Relaxed structures from a DFT study of Mn on Ga's site at the threading edge (a-type) dislocation in GaN (P63mc)

They can include metastable forms and reference structures, such as a clean host or a free molecule. Learned potentials proposed many of the starting structures, and made any amorphous part.

The defect in the dipole's cell (Ga339MnN340, charge -2, net moment 3.7 μB), relaxed in r2SCAN:
680
Lattice="27.1054 0 -0.0001 1.511 27.6512 -0.0001 0 0 10.3674" pbc="T T T"
Ga 19.522 1.548 -0.001
Ga 16.191 1.609 -0.001
Ga 22.86 1.598 0.001
Ga 12.82 1.77 0
Ga 26.247 1.752 0.003
Ga 2.555 1.938 0.002
Ga 9.426 1.95 0
Ga 17.883 4.288 -0.001
Ga 21.163 4.276 0
Ga 24.465 4.351 -0.001
Ga 4.121 4.736 0.003
Ga 7.867 4.754 0.003
Ga 19.523 7.01 0
Ga 22.72 7.033 0.001
Ga 25.91 7.145 0
Ga 1.945 7.353 0.001
Ga 10.043 7.403 -0.001
Ga 17.975 9.805 0.001
Ga 21.075 9.771 0.002
Ga 24.166 9.85 0.005
Ga 14.911 9.943 0.001
Ga 27.194 10.047 0.007
Ga 11.897 10.133 0.003
Ga 3.011 10.378 0.002
Ga 8.97 10.418 0.001
Ga 22.582 12.564 0.002
Ga 25.588 12.769 0.006
Ga 13.504 12.899 0
Ga 1.442 13.062 0.006
Ga 10.528 13.127 0.004
Ga 4.451 13.269 0.007
Ga 7.515 13.289 0.006
Ga 24.017 15.473 0.004
Ga 26.977 15.774 0.008
Ga 12.083 15.866 0.003
Ga 2.893 15.977 0.01
Ga 9.048 16.017 0.008
Ga 5.968 16.058 0.009
Ga 25.321 18.482 0.02
Ga 13.705 18.608 0.001
Ga 1.267 18.686 0.014
Ga 10.625 18.75 0.006
Ga 4.376 18.798 0.011
Ga 7.507 18.818 0.009
Ga 23.174 21.115 0.027
Ga 26.495 21.335 0.009
Ga 2.655 21.492 0.009
Ga 9.115 21.546 0.004
Ga 12.335 21.452 0
Ga 5.892 21.562 0.006
Ga 21.037 23.695 0.001
Ga 17.528 23.896 0.001
Ga 24.542 23.903 0.011
Ga 14.141 24.08 0
Ga 27.949 24.101 0.007
Ga 4.197 24.247 0.005
Ga 10.806 24.232 0.001
Ga 7.505 24.29 0.003
Ga 22.72 26.488 0.001
Ga 15.941 26.662 0
Ga 26.139 26.661 0.006
Ga 2.443 26.844 0.005
Ga 12.552 26.842 0.001
Ga 5.834 26.998 0.002
Ga 9.175 26.997 0.001
N 17.976 9.808 1.946
N 21.079 9.772 1.946
N 14.905 9.95 1.948
N 24.173 9.852 1.948
N 11.878 10.147 1.948
N 27.211 10.055 1.949
N 3.035 10.38 1.931
N 8.943 10.422 1.93
N 5.989 10.654 1.908
N 19.525 12.544 1.933
N 22.58 12.564 1.936
N 16.499 12.691 1.937
N 25.582 12.776 1.944
N 13.508 12.916 1.945
N 1.436 13.07 1.945
N 10.533 13.138 1.943
N 4.438 13.296 1.938
N 7.527 13.317 1.937
N 21.05 15.246 1.908
N 18.039 15.398 1.912
N 24.019 15.476 1.933
N 15.083 15.683 1.939
N 26.974 15.788 1.949
N 12.086 15.882 1.945
N 2.887 15.993 1.948
N 9.057 16.033 1.946
N 5.97 16.071 1.948
N 19.612 17.97 1.86
N 22.459 18.136 1.9
N 16.708 18.435 1.924
N 13.685 18.624 1.943
N 10.621 18.759 1.949
N 18.612 21.233 1.898
N 15.487 21.305 1.934
N 19.523 1.53 1.965
N 16.193 1.589 1.965
N 22.859 1.574 1.967
N 26.251 1.727 1.967
N 12.816 1.752 1.964
N 2.56 1.915 1.969
N 9.421 1.931 1.968
N 5.994 2.094 1.975
N 17.883 4.277 1.961
N 21.165 4.263 1.961
N 24.472 4.335 1.963
N 14.588 4.372 1.962
N 0.729 4.497 1.966
N 11.244 4.54 1.965
N 4.166 4.713 1.974
N 7.82 4.733 1.974
N 19.525 7.006 1.955
N 22.734 7.028 1.956
N 16.323 7.072 1.956
N 25.956 7.144 1.958
N 13.121 7.213 1.957
N 2.092 7.364 1.957
N 9.894 7.418 1.956
N 5.212 7.801 1.957
N 6.78 7.812 1.958
N 25.356 18.503 1.951
N 1.283 18.698 1.953
N 4.383 18.803 1.954
N 7.509 18.823 1.952
N 23.34 21.131 1.951
N 26.56 21.341 1.951
N 2.679 21.487 1.958
N 9.109 21.542 1.956
N 12.305 21.454 1.95
N 5.898 21.555 1.958
N 21.033 23.648 1.982
N 17.5 23.905 1.964
N 24.562 23.885 1.974
N 14.126 24.068 1.959
N 27.964 24.083 1.966
N 4.203 24.228 1.965
N 10.802 24.217 1.961
N 7.506 24.274 1.964
N 19.351 26.463 1.97
N 22.719 26.459 1.972
N 15.932 26.647 1.964
N 26.144 26.634 1.969
N 2.446 26.818 1.967
N 12.549 26.821 1.964
N 5.832 26.974 1.969
N 9.178 26.975 1.968
Mn 19.642 19.763 2.431
Ga 17.852 0.669 2.592
Ga 21.195 0.665 2.593
Ga 14.469 0.831 2.592
Ga 24.586 0.819 2.595
Ga 0.889 1.003 2.597
Ga 11.083 1.009 2.594
Ga 4.308 1.177 2.593
Ga 7.679 1.179 2.592
Ga 16.219 3.435 2.592
Ga 19.522 3.375 2.593
Ga 22.831 3.418 2.594
Ga 12.881 3.59 2.593
Ga 26.185 3.564 2.595
Ga 2.482 3.754 2.599
Ga 9.499 3.773 2.597
Ga 5.995 3.972 2.599
Ga 17.909 6.118 2.594
Ga 21.136 6.102 2.594
Ga 14.686 6.214 2.593
Ga 24.374 6.173 2.595
Ga 0.529 6.331 2.595
Ga 11.449 6.378 2.593
Ga 3.817 6.533 2.596
Ga 8.176 6.555 2.596
Ga 19.52 8.843 2.595
Ga 16.401 8.912 2.596
Ga 22.651 8.864 2.597
Ga 25.759 8.978 2.6
Ga 13.323 9.055 2.597
Ga 1.7 9.188 2.602
Ga 10.292 9.248 2.6
Ga 4.611 9.556 2.596
Ga 7.378 9.572 2.595
Ga 17.978 11.641 2.592
Ga 21.06 11.602 2.592
Ga 24.137 11.684 2.598
Ga 14.942 11.793 2.593
Ga 27.152 11.899 2.599
Ga 11.947 11.999 2.595
Ga 3.006 12.201 2.6
Ga 8.973 12.243 2.598
Ga 5.987 12.409 2.599
Ga 19.512 14.365 2.581
Ga 22.589 14.38 2.591
Ga 16.494 14.526 2.586
Ga 25.579 14.615 2.597
Ga 13.525 14.768 2.591
Ga 1.434 14.904 2.601
Ga 10.53 14.972 2.596
Ga 4.445 15.102 2.602
Ga 7.507 15.122 2.601
Ga 21.076 17.036 2.577
Ga 18.053 17.213 2.583
Ga 23.995 17.308 2.602
Ga 15.136 17.536 2.585
Ga 26.927 17.629 2.606
Ga 12.117 17.722 2.594
Ga 2.857 17.818 2.603
Ga 5.951 17.893 2.6
Ga 9.052 17.859 2.598
Ga 16.977 20.272 2.599
Ga 25.035 20.32 2.605
Ga 13.852 20.461 2.583
Ga 28.212 20.524 2.594
Ga 4.306 20.633 2.595
Ga 10.686 20.593 2.591
Ga 7.502 20.654 2.595
Ga 19.175 22.939 2.599
Ga 22.905 22.909 2.613
Ga 15.759 23.126 2.581
Ga 26.323 23.154 2.598
Ga 2.566 23.315 2.595
Ga 12.427 23.286 2.588
Ga 5.865 23.39 2.594
Ga 9.141 23.378 2.592
Ga 21.036 25.539 2.592
Ga 17.593 25.727 2.589
Ga 24.474 25.718 2.595
Ga 14.201 25.902 2.589
Ga 27.889 25.913 2.595
Ga 4.169 26.068 2.594
Ga 7.505 26.118 2.593
Ga 10.834 26.059 2.591
Ga 22.034 19.894 2.717
N 19.576 19.746 4.197
N 17.913 6.124 4.547
N 21.129 6.11 4.548
N 14.711 6.216 4.546
N 24.349 6.18 4.548
N 0.448 6.326 4.545
N 11.534 6.367 4.543
N 3.562 6.495 4.526
N 8.438 6.517 4.525
N 19.517 8.838 4.54
N 16.403 8.902 4.539
N 22.645 8.859 4.541
N 13.339 9.039 4.539
N 25.743 8.966 4.541
N 1.665 9.167 4.537
N 10.333 9.226 4.537
N 4.54 9.542 4.508
N 7.453 9.559 4.508
N 17.968 11.624 4.531
N 21.059 11.588 4.532
N 24.144 11.667 4.536
N 14.931 11.771 4.535
N 27.165 11.874 4.539
N 11.94 11.977 4.539
N 3.006 12.193 4.531
N 8.978 12.235 4.53
N 5.99 12.372 4.519
N 19.502 14.341 4.513
N 22.594 14.363 4.523
N 16.474 14.499 4.523
N 25.609 14.575 4.534
N 13.508 14.741 4.535
N 1.451 14.886 4.539
N 10.519 14.956 4.537
N 4.456 15.081 4.536
N 7.5 15.102 4.535
N 21.057 17.025 4.487
N 18.025 17.181 4.502
N 24.046 17.24 4.522
N 15.116 17.509 4.527
N 26.95 17.606 4.545
N 12.103 17.704 4.54
N 2.872 17.803 4.545
N 9.043 17.845 4.542
N 5.953 17.883 4.544
N 22.324 19.838 4.546
N 16.895 20.276 4.541
N 25.157 20.333 4.546
N 1.155 20.525 4.549
N 13.816 20.455 4.541
N 10.671 20.589 4.546
N 7.501 20.654 4.549
N 17.848 0.692 4.56
N 21.197 0.692 4.561
N 14.469 0.857 4.556
N 24.588 0.857 4.558
N 0.89 1.038 4.56
N 11.083 1.038 4.558
N 4.314 1.212 4.564
N 7.675 1.212 4.563
N 19.52 3.393 4.554
N 22.828 3.44 4.555
N 16.219 3.453 4.554
N 12.89 3.607 4.554
N 26.177 3.588 4.556
N 2.469 3.772 4.563
N 9.514 3.787 4.562
N 5.996 4.035 4.575
N 4.321 20.634 4.55
N 19.169 22.94 4.562
N 22.913 22.964 4.578
N 15.745 23.151 4.552
N 26.337 23.193 4.565
N 2.574 23.34 4.559
N 12.42 23.303 4.553
N 5.867 23.405 4.556
N 9.138 23.391 4.554
N 21.035 25.559 4.569
N 17.594 25.75 4.557
N 24.481 25.765 4.561
N 14.196 25.935 4.554
N 27.895 25.955 4.559
N 4.175 26.1 4.56
N 7.505 26.141 4.558
N 10.828 26.086 4.557
Ga 4.885 7.717 5.092
Ga 7.111 7.732 5.092
Ga 19.612 18.096 5.091
Ga 18.651 21.097 5.091
Ga 19.522 1.545 5.183
Ga 16.192 1.607 5.182
Ga 22.859 1.597 5.185
Ga 12.819 1.772 5.184
Ga 26.248 1.755 5.186
Ga 2.556 1.94 5.186
Ga 9.425 1.952 5.184
Ga 5.995 2.128 5.182
Ga 17.884 4.287 5.183
Ga 21.162 4.275 5.184
Ga 14.594 4.382 5.181
Ga 24.464 4.35 5.183
Ga 0.71 4.509 5.181
Ga 11.264 4.546 5.179
Ga 4.122 4.736 5.187
Ga 7.867 4.755 5.186
Ga 19.523 7.009 5.184
Ga 22.72 7.032 5.185
Ga 16.335 7.072 5.183
Ga 25.91 7.144 5.184
Ga 13.167 7.207 5.181
Ga 1.946 7.352 5.185
Ga 10.043 7.403 5.183
Ga 17.975 9.803 5.185
Ga 21.075 9.77 5.186
Ga 24.166 9.848 5.189
Ga 14.909 9.938 5.186
Ga 27.196 10.043 5.19
Ga 11.896 10.131 5.187
Ga 3.012 10.377 5.186
Ga 8.969 10.418 5.184
Ga 5.99 10.577 5.175
Ga 19.522 12.542 5.181
Ga 22.581 12.565 5.187
Ga 16.491 12.68 5.182
Ga 25.594 12.758 5.189
Ga 13.502 12.896 5.183
Ga 1.444 13.059 5.189
Ga 10.527 13.126 5.187
Ga 4.452 13.268 5.19
Ga 7.515 13.288 5.189
Ga 21.041 15.269 5.172
Ga 18.038 15.396 5.175
Ga 24.036 15.454 5.188
Ga 15.077 15.664 5.175
Ga 26.982 15.771 5.188
Ga 12.079 15.865 5.186
Ga 2.897 15.976 5.193
Ga 9.046 16.016 5.191
Ga 5.969 16.057 5.192
Ga 22.47 18.131 5.177
Ga 16.71 18.422 5.156
Ga 25.344 18.494 5.179
Ga 13.684 18.611 5.182
Ga 1.285 18.69 5.194
Ga 4.384 18.799 5.194
Ga 7.506 18.818 5.192
Ga 10.616 18.75 5.189
Ga 23.425 21.126 5.185
Ga 15.453 21.317 5.19
Ga 26.612 21.358 5.197
Ga 2.696 21.499 5.192
Ga 9.105 21.549 5.188
Ga 12.293 21.459 5.185
Ga 5.901 21.565 5.19
Ga 21.05 23.657 5.19
Ga 17.509 23.902 5.18
Ga 24.565 23.923 5.193
Ga 14.126 24.096 5.181
Ga 27.967 24.119 5.191
Ga 10.799 24.239 5.185
Ga 4.205 24.254 5.188
Ga 7.506 24.294 5.187
Ga 19.349 26.478 5.181
Ga 22.721 26.481 5.183
Ga 15.937 26.666 5.184
Ga 26.145 26.669 5.188
Ga 12.548 26.849 5.184
Ga 2.448 26.852 5.188
Ga 5.836 27.002 5.186
Ga 9.174 27.001 5.184
N 19.576 18.116 7.025
N 19.522 1.528 7.149
N 16.193 1.587 7.149
N 12.817 1.75 7.149
N 17.883 4.277 7.145
N 21.165 4.263 7.145
N 24.471 4.336 7.147
N 14.589 4.372 7.146
N 11.245 4.54 7.149
N 19.525 7.007 7.139
N 22.733 7.029 7.14
N 16.324 7.073 7.14
N 25.955 7.145 7.142
N 13.122 7.214 7.141
N 2.092 7.364 7.141
N 9.894 7.418 7.14
N 5.212 7.801 7.141
N 6.781 7.812 7.142
N 17.977 9.812 7.13
N 21.078 9.776 7.13
N 24.171 9.856 7.132
N 14.906 9.952 7.132
N 11.879 10.147 7.132
N 27.212 10.054 7.133
N 3.036 10.379 7.115
N 8.943 10.422 7.114
N 5.989 10.654 7.091
N 19.526 12.554 7.116
N 22.575 12.578 7.121
N 16.502 12.699 7.123
N 25.584 12.772 7.129
N 13.509 12.916 7.129
N 1.437 13.068 7.128
N 10.533 13.137 7.127
N 4.439 13.295 7.122
N 7.527 13.316 7.121
N 21.037 15.285 7.091
N 18.046 15.42 7.108
N 24.028 15.467 7.122
N 15.081 15.684 7.121
N 26.977 15.783 7.131
N 12.086 15.881 7.129
N 2.889 15.992 7.132
N 9.057 16.033 7.13
N 5.971 16.07 7.132
N 22.495 18.117 7.099
N 16.685 18.44 7.103
N 25.372 18.501 7.127
N 13.678 18.624 7.127
N 1.294 18.699 7.137
N 4.388 18.804 7.138
N 7.51 18.823 7.137
N 10.619 18.76 7.133
N 18.563 21.144 7.054
N 23.508 21.181 7.139
N 15.458 21.312 7.144
N 2.696 21.49 7.146
N 9.107 21.543 7.142
N 12.297 21.454 7.139
N 5.904 21.556 7.144
N 17.497 23.886 7.145
N 14.122 24.072 7.144
N 4.206 24.231 7.149
N 10.801 24.219 7.146
N 7.507 24.276 7.148
N 15.935 26.64 7.149
N 12.549 26.822 7.148
N 22.858 1.573 7.151
N 26.252 1.73 7.151
N 2.561 1.916 7.153
N 9.421 1.932 7.152
N 5.995 2.094 7.159
N 0.729 4.499 7.15
N 4.166 4.713 7.158
N 7.82 4.733 7.158
N 26.613 21.351 7.154
N 21.035 23.628 7.162
N 24.577 23.905 7.159
N 27.971 24.09 7.151
N 19.35 26.456 7.152
N 22.718 26.456 7.155
N 26.148 26.64 7.153
N 2.448 26.821 7.151
N 5.833 26.975 7.153
N 9.178 26.975 7.152
Ga 19.917 19.944 7.602
Ga 22.155 19.954 7.625
Ga 21.037 17.096 7.72
Ga 18.065 17.256 7.726
Ga 16.967 20.267 7.745
Ga 19.153 22.9 7.737
Ga 17.851 0.665 7.774
Ga 21.193 0.664 7.776
Ga 14.472 0.827 7.776
Ga 24.587 0.823 7.78
Ga 0.89 1.005 7.781
Ga 11.083 1.009 7.778
Ga 4.309 1.178 7.777
Ga 7.679 1.179 7.776
Ga 16.219 3.434 7.776
Ga 19.521 3.374 7.777
Ga 22.83 3.418 7.777
Ga 12.882 3.589 7.777
Ga 26.185 3.565 7.779
Ga 2.483 3.755 7.783
Ga 9.499 3.773 7.781
Ga 5.995 3.972 7.783
Ga 17.909 6.118 7.778
Ga 21.135 6.103 7.778
Ga 14.687 6.214 7.777
Ga 24.374 6.174 7.779
Ga 0.529 6.332 7.779
Ga 11.45 6.378 7.777
Ga 3.818 6.533 7.78
Ga 8.176 6.555 7.78
Ga 19.52 8.845 7.779
Ga 16.402 8.914 7.78
Ga 22.65 8.866 7.781
Ga 25.758 8.98 7.784
Ga 13.324 9.056 7.781
Ga 1.7 9.187 7.786
Ga 10.292 9.248 7.784
Ga 4.611 9.556 7.78
Ga 7.379 9.572 7.779
Ga 17.98 11.646 7.775
Ga 21.059 11.607 7.776
Ga 24.132 11.69 7.781
Ga 14.945 11.797 7.778
Ga 27.153 11.897 7.783
Ga 11.947 11.999 7.779
Ga 3.007 12.2 7.783
Ga 8.974 12.242 7.781
Ga 5.988 12.409 7.783
Ga 19.515 14.376 7.765
Ga 22.576 14.401 7.771
Ga 16.499 14.538 7.769
Ga 25.584 14.608 7.782
Ga 13.526 14.767 7.774
Ga 1.437 14.902 7.783
Ga 10.53 14.971 7.78
Ga 4.446 15.1 7.786
Ga 7.507 15.121 7.784
Ga 24.018 17.294 7.776
Ga 15.132 17.535 7.765
Ga 26.937 17.625 7.78
Ga 12.114 17.721 7.777
Ga 2.863 17.816 7.786
Ga 5.953 17.893 7.784
Ga 9.051 17.858 7.782
Ga 25.105 20.316 7.793
Ga 1.134 20.523 7.788
Ga 13.84 20.457 7.777
Ga 4.315 20.632 7.783
Ga 10.682 20.592 7.778
Ga 7.503 20.654 7.781
Ga 22.924 22.919 7.78
Ga 15.751 23.128 7.768
Ga 26.33 23.161 7.778
Ga 2.569 23.318 7.779
Ga 12.426 23.286 7.772
Ga 5.867 23.391 7.779
Ga 9.141 23.379 7.777
Ga 21.033 25.529 7.768
Ga 17.597 25.715 7.773
Ga 24.478 25.728 7.781
Ga 14.201 25.903 7.775
Ga 27.891 25.917 7.781
Ga 4.17 26.07 7.779
Ga 7.506 26.119 7.777
Ga 10.834 26.06 7.776
N 21.05 17 9.641
N 17.847 0.697 9.742
N 21.197 0.696 9.743
N 14.471 0.854 9.739
N 24.586 0.851 9.743
N 0.887 1.033 9.744
N 11.085 1.033 9.742
N 4.313 1.21 9.748
N 7.676 1.21 9.747
N 19.52 3.394 9.738
N 22.829 3.441 9.738
N 16.219 3.454 9.737
N 12.89 3.606 9.738
N 26.176 3.586 9.74
N 2.468 3.77 9.747
N 9.514 3.785 9.746
N 17.913 6.125 9.731
N 21.129 6.111 9.731
N 14.711 6.217 9.73
N 24.349 6.181 9.731
N 0.448 6.325 9.729
N 11.534 6.368 9.727
N 3.561 6.495 9.71
N 8.438 6.516 9.709
N 19.517 8.839 9.723
N 16.403 8.903 9.723
N 22.645 8.86 9.724
N 13.34 9.042 9.723
N 25.743 8.968 9.724
N 1.663 9.17 9.722
N 10.333 9.227 9.721
N 4.539 9.543 9.692
N 7.453 9.559 9.692
N 17.968 11.627 9.714
N 21.058 11.59 9.715
N 24.144 11.67 9.718
N 14.936 11.779 9.719
N 27.16 11.882 9.724
N 11.942 11.979 9.723
N 3.004 12.195 9.715
N 8.979 12.237 9.714
N 5.989 12.374 9.703
N 19.502 14.341 9.696
N 22.594 14.363 9.702
N 16.489 14.52 9.707
N 25.593 14.596 9.72
N 13.516 14.746 9.719
N 1.445 14.89 9.723
N 10.522 14.958 9.721
N 4.454 15.083 9.72
N 7.5 15.104 9.719
N 18.08 17.237 9.663
N 23.993 17.289 9.707
N 15.148 17.518 9.713
N 26.922 17.612 9.726
N 12.118 17.708 9.724
N 2.858 17.806 9.729
N 9.048 17.848 9.727
N 5.95 17.885 9.728
N 20.242 19.85 9.71
N 21.807 19.866 9.695
N 17.129 20.255 9.709
N 13.894 20.451 9.733
N 28.185 20.521 9.744
N 4.298 20.634 9.738
N 10.697 20.589 9.734
N 7.501 20.655 9.735
N 19.205 22.947 9.714
N 15.776 23.135 9.737
N 26.304 23.174 9.746
N 2.56 23.332 9.742
N 12.433 23.296 9.737
N 5.864 23.402 9.74
N 9.142 23.388 9.738
N 21.033 25.578 9.747
N 17.602 25.744 9.74
N 24.47 25.752 9.749
N 14.204 25.923 9.74
N 27.886 25.942 9.745
N 4.172 26.094 9.744
N 7.505 26.138 9.742
N 10.831 26.081 9.741
N 5.996 4.033 9.759
N 24.936 20.305 9.75
N 22.86 22.953 9.753
Ga 4.884 7.717 10.276
Ga 7.111 7.732 10.276
Ga 18.054 15.42 10.349
Ga 19.657 18.068 10.316
Ga 18.858 21.129 10.339
Ga 5.995 2.126 10.366
Ga 14.594 4.383 10.365
Ga 0.709 4.508 10.365
Ga 11.264 4.546 10.362
Ga 16.335 7.073 10.366
Ga 13.168 7.209 10.364
Ga 5.99 10.578 10.358
Ga 19.521 12.542 10.366
Ga 16.497 12.691 10.364
Ga 21.042 15.255 10.355
Ga 15.083 15.668 10.363
Ga 22.408 18.122 10.361
Ga 16.744 18.42 10.353
Ga 15.576 21.29 10.356
Ga 19.348 26.488 10.366
